Relaxed surfaces of Ru (P63/mmc)

Miller indices refer to the conventional cell with roughly a = 2.7 Å, c = 4.3 Å. A slab's termination, or an adsorbate's site, needn't be the most stable one. Unless it was free, the lattice is the bulk crystal's, which may come from another functional.

A (0001) slab with H added as an adsorbate (HRu16), relaxed in RPBE with the first 8 atoms held:
17
Lattice="5.47 0 0 -2.735 4.7372 0 0 0 20.8867" pbc="T T F"
Ru 1.368 0.79 6.029
Ru 4.103 0.79 6.029
Ru 0 3.158 6.029
Ru 2.735 3.158 6.029
Ru 0 1.579 8.106
Ru 2.735 1.579 8.106
Ru -1.368 3.948 8.106
Ru 1.368 3.948 8.106
Ru 0 3.158 10.248
Ru 1.364 0.788 10.281
Ru 4.106 0.788 10.281
Ru 2.735 3.162 10.281
Ru 2.735 1.579 12.339
Ru 0 1.59 12.359
Ru -1.358 3.942 12.359
Ru 1.358 3.942 12.359
H 0 0 13.416

A (0001) slab with H added as an adsorbate (HRu16), relaxed in RPBE with the first 8 atoms held:
17
Lattice="5.47 0 0 -2.735 4.7372 0 0 0 20.8867" pbc="T T F"
Ru 1.368 0.79 6.029
Ru 4.103 0.79 6.029
Ru 0 3.158 6.029
Ru 2.735 3.158 6.029
Ru 0 1.579 8.106
Ru 2.735 1.579 8.106
Ru -1.368 3.948 8.106
Ru 1.368 3.948 8.106
Ru 1.367 0.79 10.271
Ru 4.103 0.789 10.269
Ru 0 3.158 10.27
Ru 2.735 3.158 10.269
Ru 1.368 3.948 12.332
Ru -0.023 1.592 12.363
Ru 2.758 1.592 12.362
Ru -1.368 3.921 12.363
H 1.368 0.79 13.383

A (0001) slab with H added as an adsorbate (HRu16), relaxed in RPBE with the first 8 atoms held:
17
Lattice="5.47 0 0 -2.735 4.7372 0 0 0 20.8867" pbc="T T F"
Ru 1.368 0.79 6.029
Ru 4.103 0.79 6.029
Ru 0 3.158 6.029
Ru 2.735 3.158 6.029
Ru 0 1.579 8.106
Ru 2.735 1.579 8.106
Ru -1.368 3.948 8.106
Ru 1.368 3.948 8.106
Ru 1.366 0.79 10.276
Ru 4.104 0.79 10.276
Ru 0 3.157 10.276
Ru 2.735 3.158 10.273
Ru 2.735 1.571 12.339
Ru -1.36 3.952 12.339
Ru 1.36 3.952 12.339
Ru 0 1.579 12.371
H 0 1.579 14.018

A (0001) slab with N added as an adsorbate (NRu16), relaxed in RPBE with the first 8 atoms held:
17
Lattice="5.47 0 0 -2.735 4.7372 0 0 0 20.8867" pbc="T T F"
Ru 1.368 0.79 6.029
Ru 4.103 0.79 6.029
Ru 0 3.158 6.029
Ru 2.735 3.158 6.029
Ru 0 1.579 8.106
Ru 2.735 1.579 8.106
Ru -1.368 3.948 8.106
Ru 1.368 3.948 8.106
Ru 1.369 0.79 10.232
Ru 4.104 0.816 10.316
Ru -0.021 3.146 10.316
Ru 2.759 3.146 10.316
Ru 1.37 3.949 12.336
Ru -0.051 1.612 12.423
Ru 2.793 1.612 12.423
Ru -1.364 3.887 12.423
N 1.37 0.791 13.458

A (0001) slab with N added as an adsorbate (NRu16), relaxed in RPBE with the first 8 atoms held:
17
Lattice="5.47 0 0 -2.735 4.7372 0 0 0 20.8867" pbc="T T F"
Ru 1.368 0.79 6.029
Ru 4.103 0.79 6.029
Ru 0 3.158 6.029
Ru 2.735 3.158 6.029
Ru 0 1.579 8.106
Ru 2.735 1.579 8.106
Ru -1.368 3.948 8.106
Ru 1.368 3.948 8.106
Ru 0 3.158 10.236
Ru 1.372 0.792 10.272
Ru 4.098 0.792 10.272
Ru 2.735 3.152 10.272
Ru 2.735 1.579 12.344
Ru 0 1.651 12.444
Ru -1.305 3.912 12.444
Ru 1.305 3.912 12.444
N 0 0 13.47
